Relaxed structures: I-42d AgAlSe2(101) on R-3m SrCN2(01-12)

3 cells of AgAlSe2(101) on 5 of SrCN2(01-12), with [1-1-1] along [20-2-1]; the film is strained by +3.0% and −4.6% in the plane and +0.5% along its normal. The learned potential PET-MAD placed the film on the substrate, for up to three pairs of terminations. DFT then relaxed up to 6 Å on each side of the interface, with the rest of the substrate held and the rest of the film rigid, and the same atoms of each slab alone.

The interface (24 Ag, 24 Al, 30 C, 60 N, 48 Se and 30 Sr atoms), relaxed in r2SCAN+rVV10:
216
Lattice="3.9522 5.533 0 -11.8565 11.066 0 0 0 51.2" pbc="T T F"
N 0.002 2.302 6.659
N -7.903 7.835 6.659
N -3.95 7.835 6.659
N 0.002 7.835 6.659
N -7.903 13.368 6.659
C 0.003 1.136 7.012
C -3.95 6.669 7.012
C 0.003 6.669 7.012
C -7.902 12.202 7.012
C -3.95 12.202 7.012
Sr -1.973 3.843 7.056
Sr 1.979 3.843 7.056
Sr -9.877 9.376 7.056
Sr -5.925 9.376 7.056
Sr -1.973 9.376 7.056
N -3.949 5.491 7.395
N 0.003 5.491 7.395
N -7.901 11.024 7.395
N -3.949 11.024 7.395
N -7.901 16.557 7.395
N -1.977 3.756 9.619
N 1.975 3.756 9.619
N -9.881 9.289 9.619
N -5.929 9.289 9.619
N -1.977 9.289 9.619
C -1.977 2.625 10.095
Sr -3.952 5.396 10.056
Sr 0.001 5.396 10.056
C -5.929 8.158 10.095
C -1.977 8.158 10.095
Sr -7.904 10.929 10.056
Sr -3.952 10.929 10.056
C -9.882 13.691 10.095
C -5.929 13.691 10.095
Sr -7.904 16.462 10.056
N -5.929 7.029 10.575
N -1.977 7.029 10.575
N 1.976 7.029 10.575
N -9.881 12.562 10.575
N -5.929 12.562 10.575
N -3.952 5.188 12.688
N 0 5.188 12.688
N -7.904 10.721 12.688
N -3.952 10.721 12.688
N -7.904 16.254 12.688
C -3.952 4.065 13.197
C 0 4.065 13.197
Sr -5.928 6.832 13.197
Sr -1.976 6.832 13.197
Sr 1.976 6.831 13.197
C -7.904 9.598 13.197
C -3.952 9.598 13.197
Sr -9.88 12.364 13.197
Sr -5.928 12.364 13.197
C -7.904 15.131 13.197
N 0 2.942 13.705
N -7.904 8.475 13.705
N -3.952 8.475 13.705
N 0 8.475 13.705
N -7.904 14.008 13.705
N -5.928 6.599 15.806
N -1.976 6.599 15.806
N 1.976 6.599 15.806
N -9.88 12.132 15.806
N -5.928 12.132 15.806
Sr 0 2.71 16.315
C -1.976 5.476 16.315
C 1.976 5.476 16.315
Sr -7.904 8.243 16.315
Sr -3.952 8.243 16.315
Sr 0 8.243 16.315
C -9.88 11.01 16.315
C -5.928 11.009 16.315
C -1.976 11.009 16.315
Sr -7.904 13.776 16.315
N -1.976 4.354 16.823
N 1.976 4.354 16.823
N -9.88 9.887 16.823
N -5.928 9.887 16.823
N -1.976 9.887 16.823
N -0.046 2.479 18.904
N -3.974 8.001 18.944
N -7.886 8.122 18.949
N -7.856 13.498 18.936
N 0.015 8.052 18.95
C -0.068 1.361 19.42
Sr 1.961 4.11 19.381
Sr -1.954 4.199 19.402
Sr -9.915 9.749 19.433
Sr -5.867 9.746 19.419
Sr -1.994 9.666 19.445
C -3.984 6.883 19.463
C 0.033 6.927 19.456
C -7.846 12.401 19.49
C -3.935 12.553 19.494
N -0.092 0.244 19.929
N -4 5.763 19.969
N 0.057 5.805 19.956
N -7.826 11.292 20.031
N -3.935 11.454 20.052
N 1.954 4.017 21.879
C 1.928 2.783 21.995
N -1.834 3.772 21.995
N -5.694 9.573 22.036
N -2.11 9.645 22.026
N -6.063 14.788 22.028
C -2.062 8.402 22.115
N -9.955 12.634 22.098
N -1.987 7.19 22.162
Sr -0.078 0.086 22.593
Sr -3.834 5.465 22.584
Sr 0.02 5.633 22.609
C -5.448 8.553 22.636
Sr -8.084 11.005 22.603
Sr -3.79 11.362 22.635
C -1.855 2.831 22.755
C -6.504 13.977 22.816
N -5.23 7.525 23.319
N -1.89 1.872 23.566
N -6.96 13.154 23.629
Se -7.685 8.646 24.826
Se -0.645 8.692 24.809
Se 1.874 3.189 24.932
Al -5.404 8.1 25.14
Al -2.363 2.605 25.288
Al -7.699 13.773 25.256
Se -1.329 4.781 25.583
Se -4.122 10.12 25.554
Se -10.701 10.442 25.622
Al -1.89 9.834 26.434
Al -8.548 10.028 26.532
Al 0.856 4.48 26.56
Se -4.965 6.512 26.853
Se -7.416 12.103 26.951
Se 1.777 6.625 27.09
Ag -2.42 5.991 27.686
Ag -4.904 11.545 27.715
Ag 0.352 0.586 27.824
Se -1.861 8.538 28.433
Se -8.387 8.608 28.44
Se 0.895 3.099 28.491
Ag -5.921 7.756 29.033
Ag -8.522 13.284 29.042
Ag 0.582 7.823 29.121
Se -2.314 4.601 29.95
Se -4.948 10.134 29.95
Se -7.583 15.668 29.95
Al -0.06 4.028 30.418
Al -9.282 9.562 30.418
Al -2.695 9.562 30.418
Se -5.639 6.082 31.088
Se 0.948 6.082 31.088
Se -8.274 11.615 31.088
Al -3.387 5.762 31.74
Al 3.2 5.762 31.74
Al -6.021 11.295 31.74
Se 0.127 2.41 32.171
Se -2.507 7.943 32.171
Se -5.142 13.476 32.171
Ag -6.664 7.467 33.117
Ag -0.077 7.466 33.117
Ag -9.299 12.999 33.117
Se -3.241 4.398 33.697
Se -5.875 9.931 33.697
Se -8.51 15.464 33.697
Ag -0.828 3.544 34.363
Ag -3.463 9.077 34.363
Ag -6.098 14.61 34.363
Se 0.131 5.885 35.212
Se -9.091 11.418 35.212
Se -2.504 11.418 35.212
Al -4.203 5.312 35.68
Al 2.384 5.312 35.68
Al -6.838 10.845 35.68
Se -0.56 1.832 36.349
Se -3.195 7.365 36.349
Se -5.83 12.898 36.349
Al -7.529 7.045 37.002
Al -0.942 7.045 37.002
Al -10.164 12.579 37.002
Se 2.572 3.693 37.432
Se -6.65 9.226 37.432
Se -0.063 9.226 37.432
Ag -1.585 3.217 38.379
Ag -4.22 8.75 38.379
Ag -6.855 14.283 38.379
Se -0.796 5.681 38.959
Se -10.018 11.214 38.959
Se -3.431 11.214 38.959
Ag -4.971 4.827 39.625
Ag 1.616 4.827 39.625
Ag -7.605 10.36 39.625
Se -1.378 1.637 40.473
Se -4.013 7.17 40.473
Se -6.648 12.703 40.473
Al -1.751 6.62 40.929
Al -10.973 12.153 40.929
Al -4.386 12.153 40.929
Se 1.937 3.126 41.633
Se -7.285 8.659 41.633
Se -0.698 8.659 41.633
Al -2.404 2.73 42.367
Al -5.038 8.263 42.367
Al -7.673 13.796 42.367
Se -1.359 4.925 42.585
Se -10.581 10.458 42.585
Se -3.994 10.458 42.585
Ag -5.385 5.131 43.174
Ag 1.202 5.131 43.174
Ag -8.019 10.664 43.174
Ag -0.296 0.763 43.916
Ag -2.93 6.296 43.916
Ag -5.565 11.829 43.916
Se -5.069 7.338 44.524
Se 1.518 7.338 44.524
Se -7.704 12.871 44.524

The strained slab of I-42d AgAlSe2(101) alone (24 Ag, 24 Al and 48 Se atoms), relaxed in r2SCAN+rVV10:
96
Lattice="3.9522 5.533 0 -11.8565 11.066 0 0 0 33.6" pbc="T T F"
Se 1.727 3.167 6.911
Se -7.493 8.7 6.91
Se -0.908 8.699 6.911
Se -1.532 4.906 7.814
Se -10.753 10.44 7.814
Se -4.167 10.441 7.815
Al -2.862 2.996 8.017
Al -5.495 8.53 8.016
Al -8.131 14.063 8.017
Al 0.664 4.452 8.564
Al -8.556 9.985 8.563
Al -1.97 9.984 8.563
Se -4.797 6.57 9.078
Se 1.79 6.57 9.078
Se -7.432 12.104 9.078
Ag 0.387 0.666 10.004
Ag -2.249 6.199 10.004
Ag -4.883 11.733 10.005
Se 0.897 3.179 10.596
Se -8.324 8.713 10.596
Se -1.737 8.712 10.597
Ag -5.885 7.77 11.156
Ag 0.702 7.77 11.156
Ag -8.52 13.303 11.156
Se -2.314 4.633 12.109
Se -4.948 10.166 12.109
Se -7.583 15.699 12.109
Al -0.06 4.06 12.576
Al -9.282 9.593 12.576
Al -2.695 9.593 12.576
Se -5.639 6.113 13.246
Se 0.948 6.113 13.246
Se -8.274 11.646 13.246
Al -3.387 5.794 13.898
Al 3.2 5.794 13.898
Al -6.021 11.327 13.898
Se 0.127 2.441 14.329
Se -2.507 7.974 14.329
Se -5.142 13.507 14.329
Ag -6.664 7.498 15.276
Ag -0.077 7.498 15.276
Ag -9.299 13.031 15.276
Se -3.241 4.43 15.856
Se -5.875 9.963 15.856
Se -8.51 15.496 15.856
Ag -0.828 3.575 16.522
Ag -3.463 9.108 16.522
Ag -6.098 14.641 16.522
Se 0.131 5.916 17.37
Se -9.091 11.449 17.37
Se -2.504 11.449 17.37
Al -4.203 5.343 17.838
Al 2.384 5.343 17.838
Al -6.838 10.876 17.838
Se -0.56 1.863 18.508
Se -3.195 7.396 18.508
Se -5.83 12.93 18.508
Al -7.529 7.077 19.16
Al -0.942 7.077 19.16
Al -10.164 12.61 19.16
Se 2.572 3.724 19.591
Se -6.65 9.257 19.591
Se -0.063 9.257 19.591
Ag -1.585 3.248 20.537
Ag -4.22 8.781 20.537
Ag -6.855 14.314 20.537
Se -0.796 5.713 21.117
Se -10.018 11.246 21.117
Se -3.431 11.246 21.117
Ag -4.971 4.859 21.783
Ag 1.616 4.859 21.783
Ag -7.605 10.392 21.783
Se -1.378 1.668 22.631
Se -4.013 7.201 22.631
Se -6.648 12.734 22.631
Al -1.751 6.651 23.088
Al -10.973 12.184 23.088
Al -4.386 12.184 23.088
Se 1.937 3.157 23.792
Se -7.285 8.69 23.792
Se -0.698 8.69 23.792
Al -2.404 2.761 24.525
Al -5.039 8.294 24.525
Al -7.673 13.828 24.525
Se -1.359 4.956 24.744
Se -10.581 10.489 24.744
Se -3.994 10.489 24.744
Ag -5.385 5.162 25.332
Ag 1.202 5.162 25.332
Ag -8.019 10.695 25.332
Ag -0.296 0.794 26.075
Ag -2.93 6.327 26.075
Ag -5.565 11.86 26.075
Se -5.069 7.369 26.682
Se 1.518 7.369 26.682
Se -7.704 12.902 26.682

The interface (24 Ag, 24 Al, 30 C, 60 N, 48 Se and 30 Sr atoms), relaxed in r2SCAN+rVV10:
216
Lattice="3.9522 5.533 0 -11.8565 11.066 0 0 0 51.84" pbc="T T F"
N 0.002 2.302 6.804
N -7.903 7.835 6.804
N -3.95 7.835 6.804
N 0.002 7.835 6.804
N -7.903 13.368 6.804
C 0.003 1.136 7.157
Sr -1.973 3.843 7.201
Sr 1.979 3.843 7.201
C -3.95 6.669 7.157
C 0.003 6.669 7.157
Sr -9.877 9.376 7.201
Sr -5.925 9.376 7.201
Sr -1.973 9.376 7.201
C -7.902 12.202 7.157
C -3.95 12.202 7.157
N -3.949 5.491 7.54
N 0.003 5.491 7.54
N -7.901 11.024 7.54
N -3.949 11.024 7.54
N -7.901 16.557 7.54
N -1.977 3.756 9.764
N 1.975 3.756 9.764
N -9.881 9.289 9.764
N -5.929 9.289 9.764
N -1.977 9.289 9.764
C -1.977 2.625 10.24
Sr -3.952 5.396 10.201
Sr 0.001 5.396 10.201
C -5.929 8.158 10.24
C -1.977 8.158 10.24
Sr -7.904 10.929 10.201
Sr -3.952 10.929 10.201
C -9.882 13.691 10.24
C -5.929 13.691 10.24
Sr -7.904 16.462 10.201
N -5.929 7.029 10.72
N -1.977 7.029 10.72
N 1.976 7.029 10.72
N -9.881 12.562 10.72
N -5.929 12.562 10.72
N -3.952 5.188 12.834
N 0 5.188 12.834
N -7.904 10.721 12.834
N -3.952 10.721 12.834
N -7.904 16.254 12.834
C -3.952 4.065 13.342
C 0 4.065 13.342
Sr -5.928 6.832 13.342
Sr -1.976 6.832 13.342
Sr 1.976 6.831 13.342
C -7.904 9.598 13.342
C -3.952 9.598 13.342
Sr -9.88 12.364 13.342
Sr -5.928 12.364 13.342
C -7.904 15.131 13.342
N 0 2.942 13.85
N -7.904 8.475 13.85
N -3.952 8.475 13.85
N 0 8.475 13.85
N -7.904 14.008 13.85
N -5.928 6.599 15.952
N -1.976 6.599 15.952
N 1.976 6.599 15.952
N -9.88 12.132 15.952
N -5.928 12.132 15.952
Sr 0 2.71 16.46
C -1.976 5.476 16.46
C 1.976 5.476 16.46
Sr -7.904 8.243 16.46
Sr -3.952 8.243 16.46
Sr 0 8.243 16.46
C -9.88 11.01 16.46
C -5.928 11.009 16.46
C -1.976 11.009 16.46
Sr -7.904 13.776 16.46
N -1.976 4.354 16.968
N 1.976 4.354 16.968
N -9.88 9.887 16.968
N -5.928 9.887 16.968
N -1.976 9.887 16.968
N -0.015 2.489 19.077
N -3.955 8.047 19.092
N -7.897 8.058 19.072
N -0.002 8.056 19.076
N -7.891 13.546 19.083
Sr -9.883 9.712 19.548
C -0.02 1.368 19.584
Sr 1.971 4.116 19.613
Sr -1.972 4.178 19.554
C -3.958 6.929 19.606
C 0.012 6.927 19.565
Sr -5.922 9.702 19.595
Sr -1.976 9.692 19.606
C -7.889 12.437 19.616
C -3.952 12.475 19.589
N -0.023 0.245 20.087
N -3.963 5.809 20.117
N 0.025 5.798 20.053
N -7.889 11.324 20.143
N -3.957 11.359 20.109
N -1.959 3.931 22.118
N -9.874 9.398 22.101
N 1.955 4.051 22.244
N -5.929 9.501 22.225
N -1.969 9.616 22.219
C 1.964 2.848 22.538
C -1.987 8.419 22.537
C -1.938 2.817 22.623
C -5.969 13.823 22.616
Sr 0.021 0.051 22.685
Sr -3.898 5.596 22.703
Sr 0.003 5.682 22.655
C -5.892 8.395 22.749
Sr -7.98 11.102 22.73
Sr -3.923 11.215 22.701
N -1.999 7.237 22.836
N -9.884 12.726 22.811
N 2.03 7.23 23.146
N -6.011 12.709 23.151
N -5.864 7.271 23.27
Ag -5.017 7.586 25.342
Ag -1.521 2.035 25.387
Se -1.159 4.594 25.395
Se -10.243 10.195 25.407
Ag -6.388 13.135 25.372
Se -3.777 9.88 25.512
Ag 0.782 3.485 26.646
Ag -8.276 9.12 26.712
Ag -1.714 9.142 26.82
Se 2.365 5.707 27.119
Se -4.222 5.828 27.093
Se -6.849 11.352 27.126
Al -1.925 5.247 27.491
Al -4.569 10.719 27.522
Al -11.117 10.775 27.5
Se -7.491 7.25 28.249
Se -0.9 7.25 28.306
Se -10.153 12.832 28.302
Al -5.208 7.034 28.886
Al 1.393 7.015 28.866
Al -7.86 12.598 28.896
Se -1.738 3.675 29.303
Se -6.951 14.754 29.325
Se -4.349 9.199 29.362
Ag 0.714 3.27 30.298
Ag -8.432 8.768 30.26
Ag -1.864 8.786 30.272
Se -5.019 5.699 30.856
Se 1.568 5.699 30.856
Se -7.654 11.232 30.856
Ag -2.606 4.844 31.522
Ag -5.241 10.377 31.522
Ag -7.876 15.91 31.522
Se 0.987 1.652 32.371
Se -1.647 7.185 32.371
Se -4.282 12.718 32.371
Al -5.981 6.612 32.839
Al 0.606 6.612 32.839
Al -8.616 12.145 32.839
Se -2.338 3.132 33.508
Se -4.973 8.665 33.508
Se -7.608 14.198 33.508
Al -0.086 2.813 34.16
Al -2.72 8.346 34.16
Al -5.355 13.879 34.16
Se 0.794 4.993 34.591
Se -8.428 10.526 34.591
Se -1.841 10.526 34.591
Ag -3.363 4.517 35.538
Ag 3.224 4.517 35.538
Ag -5.998 10.05 35.538
Se 0.06 1.449 36.118
Se -2.574 6.982 36.118
Se -5.209 12.515 36.118
Ag -0.162 6.128 36.784
Ag -9.383 11.661 36.784
Ag -2.796 11.661 36.784
Se -5.79 8.468 37.633
Se 0.797 8.468 37.633
Se -8.425 14.001 37.633
Al -0.902 2.362 38.1
Al -3.537 7.895 38.1
Al -6.171 13.428 38.1
Se 0.106 4.416 38.77
Se -9.116 9.949 38.77
Se -2.529 9.949 38.77
Al -4.228 4.096 39.422
Al 2.359 4.096 39.422
Al -6.863 9.629 39.422
Se -0.714 0.744 39.853
Se -3.349 6.277 39.853
Se -5.984 11.81 39.853
Ag -0.911 5.812 40.872
Ag -10.133 11.345 40.872
Ag -3.546 11.345 40.872
Se -6.674 8.291 41.368
Se -0.087 8.291 41.368
Se -9.309 13.824 41.368
Ag -1.713 1.689 42.106
Ag -4.348 7.222 42.106
Ag -6.982 12.755 42.106
Se -0.672 4.083 42.844
Se -9.893 9.616 42.844
Se -3.307 9.616 42.844
Al 1.66 3.687 43.409
Al -7.561 9.22 43.409
Al -0.974 9.22 43.409
Al -1.758 5.835 43.947
Al -10.979 11.368 43.947
Al -4.393 11.368 43.947
Se -4.062 5.741 44.244
Se 2.525 5.741 44.244
Se -6.697 11.274 44.244
Se -7.286 7.553 45.038
Se -0.699 7.553 45.038
Se -9.921 13.086 45.038

The strained slab of I-42d AgAlSe2(101) alone (24 Ag, 24 Al and 48 Se atoms), relaxed in r2SCAN+rVV10:
96
Lattice="3.9522 5.533 0 -11.8565 11.066 0 0 0 33.6" pbc="T T F"
Se -1.06 4.683 6.937
Se -10.282 10.216 6.937
Se -3.695 10.216 6.937
Ag -1.553 2.348 7.543
Ag -4.188 7.881 7.543
Ag -6.823 13.414 7.543
Ag 0.86 3.632 8.329
Ag -8.362 9.165 8.328
Ag -1.775 9.165 8.329
Se -4.173 5.74 8.807
Se 2.414 5.74 8.807
Se -6.808 11.274 8.807
Al -1.825 5.237 9.085
Al -11.047 10.77 9.085
Al -4.46 10.77 9.085
Se -7.452 7.311 9.869
Se -0.865 7.311 9.869
Se -10.086 12.844 9.869
Al -5.178 7.064 10.529
Al 1.409 7.064 10.529
Al -7.812 12.597 10.529
Se -1.667 3.708 10.961
Se -4.302 9.241 10.961
Se -6.937 14.774 10.961
Ag 0.788 3.228 11.887
Ag -8.433 8.761 11.887
Ag -1.847 8.761 11.887
Se -5.025 5.701 12.482
Se 1.562 5.701 12.482
Se -7.659 11.234 12.482
Ag -2.612 4.846 13.148
Ag -5.247 10.379 13.148
Ag -7.882 15.912 13.148
Se 0.981 1.654 13.996
Se -1.653 7.187 13.996
Se -4.288 12.72 13.996
Al -5.987 6.614 14.464
Al 0.6 6.614 14.464
Al -8.622 12.147 14.464
Se -2.344 3.135 15.134
Se -4.979 8.668 15.134
Se -7.614 14.201 15.134
Al -0.092 2.815 15.786
Al -2.726 8.348 15.786
Al -5.361 13.881 15.786
Se 0.788 4.995 16.217
Se -8.434 10.528 16.217
Se -1.847 10.528 16.217
Ag -3.369 4.519 17.163
Ag 3.218 4.519 17.163
Ag -6.004 10.052 17.163
Se 0.054 1.451 17.743
Se -2.58 6.984 17.743
Se -5.215 12.517 17.743
Ag -0.168 6.13 18.409
Ag -9.389 11.663 18.409
Ag -2.803 11.663 18.409
Se -5.796 8.47 19.258
Se 0.791 8.47 19.258
Se -8.431 14.004 19.258
Al -0.908 2.365 19.726
Al -3.543 7.897 19.726
Al -6.178 13.431 19.726
Se 0.1 4.418 20.395
Se -9.122 9.951 20.395
Se -2.535 9.951 20.395
Al -4.234 4.098 21.048
Al 2.353 4.098 21.048
Al -6.869 9.631 21.048
Se -0.72 0.746 21.479
Se -3.355 6.279 21.479
Se -5.99 11.812 21.479
Ag -0.917 5.814 22.498
Ag -10.139 11.347 22.498
Ag -3.552 11.347 22.498
Se -6.68 8.293 22.993
Se -0.093 8.293 22.993
Se -9.315 13.826 22.993
Ag -1.719 1.691 23.732
Ag -4.354 7.224 23.732
Ag -6.988 12.757 23.732
Se -0.678 4.085 24.469
Se -9.899 9.618 24.469
Se -3.312 9.618 24.469
Al 1.654 3.689 25.034
Al -7.567 9.222 25.034
Al -0.98 9.222 25.034
Al -1.764 5.837 25.572
Al -10.985 11.37 25.572
Al -4.399 11.37 25.572
Se -4.068 5.743 25.87
Se 2.519 5.743 25.87
Se -6.703 11.276 25.87
Se -7.292 7.555 26.663
Se -0.705 7.555 26.663
Se -9.927 13.088 26.663
